Relaxed structures: Pm-3m Ba3SnO(110) on Cmcm LaRh(010)

3 cells of Ba3SnO(110) on 8 of LaRh(010), with [1-10] along [100]; the film is strained by +3.1% and +0.5% in the plane and −0.9% along its normal. The learned potential PET-MAD placed the film on the substrate, for up to three pairs of terminations. DFT then relaxed up to 6 Å on each side of the interface, with the rest of the substrate held and the rest of the film rigid, and the same atoms of each slab alone.

The strained slab of Pm-3m Ba3SnO(110) alone (27 Ba, 9 O and 9 Sn atoms), relaxed in r2SCAN+rVV10:
45
Lattice="7.9319 0 0 0 16.3913 0 0 0 24" pbc="T T F"
Ba 5.371 3.714 6.653
Ba 5.386 9.182 6.653
Ba 5.372 14.639 6.653
O 3.322 3.674 8.103
Ba 2.74 6.497 8.149
O 3.329 9.143 8.097
Ba 2.73 11.949 8.143
O 3.321 14.6 8.101
Ba 2.737 1.025 8.151
Sn 6.698 0.991 8.391
Sn 6.699 6.456 8.392
Sn 6.704 11.921 8.392
Ba 0.689 3.735 10.058
Ba 0.686 9.197 10.067
Ba 0.689 14.662 10.062
Ba 4.669 3.74 10.227
Ba 4.668 9.207 10.226
Ba 4.668 14.664 10.226
Sn 2.824 1 12.038
Ba 6.791 1.002 12.036
O 6.794 3.735 12.036
Sn 2.824 6.464 12.038
Ba 6.791 6.466 12.036
O 6.794 9.198 12.036
Sn 2.824 11.928 12.038
Ba 6.791 11.929 12.036
O 6.794 14.662 12.036
Ba 4.577 3.735 13.703
Ba 4.577 9.199 13.703
Ba 4.577 14.663 13.703
Ba 0.607 3.731 14.163
Ba 0.607 9.194 14.163
Ba 0.607 14.658 14.163
Sn 6.653 0.999 15.677
Sn 6.653 6.463 15.677
Sn 6.653 11.927 15.677
Ba 2.738 1.003 15.876
O 3.232 3.732 15.87
Ba 2.738 6.467 15.876
O 3.232 9.195 15.87
Ba 2.738 11.93 15.876
O 3.232 14.659 15.87
Ba 5.27 3.732 17.33
Ba 5.27 9.196 17.33
Ba 5.27 14.659 17.33
